Relaxed structures from a DFT study of a vacancy of Si in CoSi (P213)

They can include metastable forms and reference structures, such as a clean host or a free molecule. Learned potentials proposed many of the starting structures, and made any amorphous part.

A periodic cell (Co64Si63), relaxed in PBEsol:
127
Lattice="0 8.7707 8.7707 8.7707 0 8.7707 8.7707 8.7707 0" pbc="T T T"
Co 0.634 0.637 0.633
Co 5.03 5.019 0.638
Co 3.75 2.828 1.502
Co 8.134 7.215 1.552
Co 1.503 3.752 2.824
Co 5.985 3.771 2.807
Co 5.935 8.128 2.824
Co 10.317 8.131 2.821
Si 5.013 5.821 2.913
Si 9.477 10.29 2.883
Co 2.826 1.506 3.748
Co 7.207 5.94 3.745
Si 8.078 8.083 3.693
Co 7.216 10.327 3.744
Co 2.809 5.988 3.767
Co 5.016 0.642 5.028
Si 5.819 2.917 5.011
Co 0.64 5.032 5.014
Co 5.034 5.037 5.033
Co 9.408 5.025 5.023
Co 5.025 9.41 5.021
Co 9.407 9.396 5.014
Si 10.36 11.692 5.014
Si 5.885 7.261 5.067
Si 10.277 7.265 5.073
Si 2.914 5.015 5.817
Co 8.126 2.828 5.933
Si 7.258 5.071 5.884
Co 3.746 7.209 5.936
Co 8.134 7.212 5.94
Co 12.517 7.209 5.948
Si 7.273 9.465 5.886
Si 11.648 9.463 5.884
Co 8.164 11.606 5.921
Co 3.769 2.811 5.984
Co 5.937 3.749 7.205
Co 10.325 3.748 7.214
Co 1.554 8.136 7.211
Co 5.942 8.136 7.208
Co 10.331 8.128 7.218
Co 14.71 8.13 7.217
Si 9.469 10.278 7.249
Co 5.95 12.52 7.204
Co 10.334 12.522 7.204
Si 9.469 14.659 7.248
Si 5.069 5.888 7.257
Si 9.462 5.89 7.271
Si 5.074 10.279 7.26
Si 13.846 10.27 7.271
Co 7.213 1.556 8.132
Si 8.08 3.697 8.076
Co 2.826 5.937 8.124
Co 7.209 5.944 8.132
Si 3.694 8.08 8.078
Si 8.082 8.085 8.08
Si 12.466 8.073 8.091
Co 2.823 10.319 8.127
Co 7.219 10.333 8.124
Co 11.592 10.321 8.142
Si 8.092 12.469 8.069
Si 12.466 12.471 8.082
Co 7.219 14.713 8.126
Co 11.603 5.925 8.163
Co 5.023 5.027 9.406
Co 9.394 5.018 9.405
Co 5.016 9.41 9.392
Co 9.403 9.405 9.401
Co 13.793 9.403 9.411
Co 9.413 13.795 9.399
Si 10.288 2.887 9.476
Si 5.888 7.275 9.46
Si 10.276 7.253 9.467
Si 14.657 7.252 9.468
Si 5.885 11.651 9.459
Si 10.278 11.653 9.453
Si 14.66 11.654 9.456
Si 10.278 16.04 9.452
Co 8.128 2.825 10.315
Si 7.262 5.077 10.275
Co 3.745 7.219 10.323
Co 8.126 7.222 10.329
Co 12.519 7.208 10.333
Si 2.884 9.48 10.286
Si 7.25 9.471 10.274
Si 11.651 9.457 10.276
Si 16.037 9.456 10.276
Co 8.143 11.595 10.317
Co 12.52 11.602 10.326
Si 7.273 13.848 10.266
Si 11.651 13.848 10.271
Si 11.69 5.018 10.359
Si 9.461 5.888 11.646
Co 10.318 8.146 11.591
Co 5.923 8.167 11.601
Si 9.455 10.28 11.649
Si 13.845 10.275 11.65
Co 10.327 12.523 11.598
Co 14.711 12.523 11.6
Si 9.458 14.662 11.65
Si 13.842 14.672 11.649
Si 5.016 10.362 11.688
Co 7.206 5.953 12.516
Si 8.07 8.095 12.465
Si 12.469 8.087 12.465
Co 7.206 10.337 12.518
Co 11.599 10.33 12.519
Si 8.084 12.469 12.467
Si 12.469 12.472 12.468
Si 16.86 12.471 12.459
Co 11.602 14.713 12.519
Si 12.461 16.863 12.467
Si 10.268 7.275 13.844
Co 9.401 9.415 13.791
Si 10.273 11.654 13.843
Si 14.669 11.653 13.84
Co 13.793 13.796 13.792
Si 14.655 16.045 13.841
Co 8.128 7.222 14.708
Si 7.249 9.472 14.655
Si 11.651 9.46 14.658
Co 12.521 11.604 14.709
Si 11.651 13.844 14.668
Si 16.042 13.845 14.654
Si 9.453 10.28 16.036
Si 13.843 14.658 16.041
Si 12.469 12.463 16.859
Si 16.852 16.854 16.85

A periodic cell (Co64Si63, net moment 5.8 μB), relaxed in r2SCAN:
127
Lattice="0 8.764 8.764 8.764 0 8.764 8.764 8.764 0" pbc="T T T"
Co 0.633 0.633 0.633
Co 5.011 4.983 0.646
Co 3.742 2.819 1.542
Co 8.13 7.207 1.56
Co 1.542 3.742 2.819
Co 5.99 3.766 2.806
Co 5.931 8.118 2.825
Co 10.318 8.131 2.833
Si 5.016 5.829 2.903
Si 9.448 10.267 2.871
Co 2.819 1.542 3.742
Si 8.069 8.074 3.697
Co 7.212 10.313 3.739
Co 7.191 5.919 3.752
Co 2.806 5.99 3.766
Co 4.983 0.646 5.011
Si 5.829 2.903 5.016
Co 0.646 5.011 4.983
Co 5.018 5.018 5.018
Co 9.407 5.025 5.027
Co 5.027 9.407 5.025
Co 9.414 9.386 5.005
Si 10.334 11.667 5.042
Si 5.889 7.263 5.062
Si 10.276 7.251 5.074
Si 2.903 5.016 5.829
Co 8.118 2.825 5.931
Si 7.263 5.062 5.889
Co 3.752 7.191 5.919
Co 8.125 7.208 5.93
Co 12.508 7.204 5.946
Si 11.632 9.443 5.897
Si 7.266 9.453 5.885
Co 8.152 11.599 5.92
Co 3.766 2.806 5.99
Co 10.313 3.739 7.212
Co 5.919 3.752 7.191
Co 1.56 8.13 7.207
Co 5.93 8.125 7.208
Co 10.315 8.112 7.222
Co 14.699 8.127 7.206
Si 9.454 10.264 7.245
Co 5.946 12.508 7.204
Co 10.331 12.507 7.205
Si 9.459 14.649 7.25
Si 5.062 5.889 7.263
Si 9.453 5.885 7.266
Si 5.074 10.276 7.251
Si 13.837 10.258 7.273
Co 7.207 1.56 8.13
Si 8.074 3.697 8.069
Co 2.825 5.931 8.118
Co 7.208 5.93 8.125
Si 3.697 8.069 8.074
Si 8.077 8.077 8.077
Si 12.458 8.071 8.086
Co 2.833 10.318 8.131
Co 7.222 10.315 8.112
Co 11.58 10.324 8.125
Si 8.086 12.458 8.071
Si 12.457 12.471 8.097
Co 7.206 14.699 8.127
Co 11.599 5.92 8.152
Si 10.267 2.871 9.448
Co 5.025 5.027 9.407
Co 9.386 5.005 9.414
Co 5.005 9.414 9.386
Co 9.402 9.402 9.402
Co 13.782 9.396 9.407
Si 5.897 11.632 9.443
Co 9.407 13.782 9.396
Si 10.27 16.021 9.445
Si 10.264 7.245 9.454
Si 14.649 7.25 9.459
Si 5.885 7.266 9.453
Si 10.272 11.642 9.455
Si 14.646 11.643 9.452
Co 8.131 2.833 10.318
Si 11.667 5.042 10.334
Si 7.251 5.074 10.276
Co 3.739 7.212 10.313
Co 8.112 7.222 10.315
Co 12.507 7.205 10.331
Si 2.871 9.448 10.267
Si 16.021 9.445 10.27
Si 7.245 9.454 10.264
Si 11.642 9.455 10.272
Co 8.125 11.58 10.324
Co 12.508 11.594 10.318
Si 7.273 13.837 10.258
Si 11.64 13.833 10.268
Si 9.443 5.897 11.632
Co 10.324 8.125 11.58
Co 5.92 8.152 11.599
Si 9.455 10.272 11.642
Si 13.833 10.268 11.64
Co 10.318 12.508 11.594
Co 14.695 12.508 11.596
Si 9.452 14.646 11.643
Si 13.83 14.657 11.639
Si 5.042 10.334 11.667
Co 7.204 5.946 12.508
Si 8.071 8.086 12.458
Si 12.471 8.097 12.457
Co 7.205 10.331 12.507
Co 11.594 10.318 12.508
Si 8.097 12.457 12.471
Si 12.462 12.462 12.462
Si 16.826 12.46 12.458
Co 11.596 14.695 12.508
Si 12.458 16.826 12.46
Si 10.258 7.273 13.837
Co 9.396 9.407 13.782
Si 10.268 11.64 13.833
Si 14.657 11.639 13.83
Co 13.785 13.785 13.785
Si 14.647 16.025 13.832
Si 7.25 9.459 14.649
Si 11.643 9.452 14.646
Si 16.025 13.832 14.647
Co 8.127 7.206 14.699
Co 12.508 11.596 14.695
Si 11.639 13.83 14.657
Si 9.445 10.27 16.021
Si 13.832 14.647 16.025
Si 12.46 12.458 16.826
Si 16.841 16.841 16.841

A periodic cell (Co64Si63), relaxed in RPBE:
127
Lattice="0 8.9164 8.9164 8.9164 0 8.9164 8.9164 8.9164 0" pbc="T T T"
Co 0.641 0.641 0.641
Co 5.112 5.097 0.647
Co 3.816 2.868 1.525
Co 8.273 7.329 1.584
Co 1.525 3.816 2.868
Co 6.09 3.835 2.853
Co 6.038 8.265 2.869
Co 10.491 8.267 2.866
Si 9.634 10.458 2.933
Si 5.097 5.917 2.964
Co 2.868 1.525 3.816
Co 7.324 6.04 3.813
Co 2.853 6.09 3.835
Si 8.211 8.214 3.756
Co 7.332 10.501 3.812
Co 5.097 0.647 5.112
Si 5.917 2.964 5.097
Co 0.647 5.112 5.097
Co 5.118 5.118 5.118
Co 9.561 5.103 5.105
Co 9.56 9.545 5.096
Co 5.105 9.561 5.103
Si 10.533 11.886 5.098
Si 5.984 7.381 5.154
Si 10.448 7.383 5.16
Si 2.964 5.097 5.917
Co 8.265 2.869 6.038
Si 7.381 5.154 5.984
Co 3.813 7.324 6.04
Co 8.274 7.325 6.045
Si 7.395 9.621 5.986
Si 11.842 9.618 5.984
Co 8.306 11.793 6.024
Co 3.835 2.853 6.09
Co 12.729 7.322 6.054
Co 6.04 3.813 7.324
Co 10.501 3.812 7.332
Co 1.584 8.273 7.329
Co 6.045 8.274 7.325
Co 10.507 8.264 7.337
Co 14.959 8.267 7.337
Co 6.054 12.729 7.322
Co 10.51 12.732 7.322
Si 5.154 5.984 7.381
Si 9.621 5.986 7.395
Si 5.16 10.448 7.383
Si 9.627 10.446 7.371
Si 14.077 10.438 7.395
Si 9.628 14.901 7.37
Si 8.214 3.756 8.211
Si 3.756 8.211 8.214
Si 8.216 8.216 8.216
Si 12.674 8.204 8.228
Si 8.228 12.674 8.204
Si 12.673 12.676 8.22
Co 7.329 1.584 8.273
Co 2.869 6.038 8.265
Co 7.325 6.045 8.274
Co 11.793 6.024 8.306
Co 2.866 10.491 8.267
Co 7.337 10.507 8.264
Co 11.78 10.494 8.283
Co 7.337 14.959 8.267
Co 5.096 9.56 9.545
Si 10.458 2.933 9.634
Co 5.103 5.105 9.561
Co 9.545 5.096 9.56
Si 5.986 7.395 9.621
Si 10.446 7.371 9.627
Si 14.901 7.37 9.628
Co 9.555 9.555 9.555
Co 14.019 9.554 9.566
Si 5.984 11.842 9.618
Si 10.449 11.846 9.613
Si 14.903 11.846 9.616
Co 9.566 14.019 9.554
Si 10.448 16.304 9.611
Si 7.383 5.16 10.448
Si 7.371 9.627 10.446
Si 11.846 9.613 10.449
Si 16.304 9.611 10.448
Si 7.395 14.077 10.438
Si 11.845 14.076 10.444
Co 8.267 2.866 10.491
Si 11.886 5.098 10.533
Co 3.812 7.332 10.501
Co 8.264 7.337 10.507
Co 12.732 7.322 10.51
Si 2.933 9.634 10.458
Co 8.283 11.78 10.494
Co 12.732 11.789 10.503
Si 9.618 5.984 11.842
Co 6.024 8.306 11.793
Co 10.494 8.283 11.78
Si 9.613 10.449 11.846
Si 14.076 10.444 11.845
Co 10.503 12.732 11.789
Co 14.959 12.733 11.792
Si 9.616 14.903 11.846
Si 14.072 14.913 11.846
Si 5.098 10.533 11.886
Co 7.322 6.054 12.729
Si 8.204 8.228 12.674
Si 12.676 8.22 12.673
Co 7.322 10.51 12.732
Co 11.789 10.503 12.732
Si 8.22 12.673 12.676
Si 12.677 12.677 12.677
Si 17.14 12.677 12.668
Co 11.792 14.959 12.733
Si 12.668 17.14 12.677
Co 9.554 9.566 14.019
Co 14.019 14.019 14.019
Si 10.438 7.395 14.077
Si 10.444 11.845 14.076
Si 14.913 11.846 14.072
Si 14.898 16.31 14.074
Si 7.37 9.628 14.901
Si 11.846 9.616 14.903
Si 11.846 14.072 14.913
Si 16.31 14.074 14.898
Co 8.267 7.337 14.959
Co 12.733 11.792 14.959
Si 9.611 10.448 16.304
Si 14.074 14.898 16.31
Si 12.677 12.668 17.14
Si 17.132 17.132 17.132
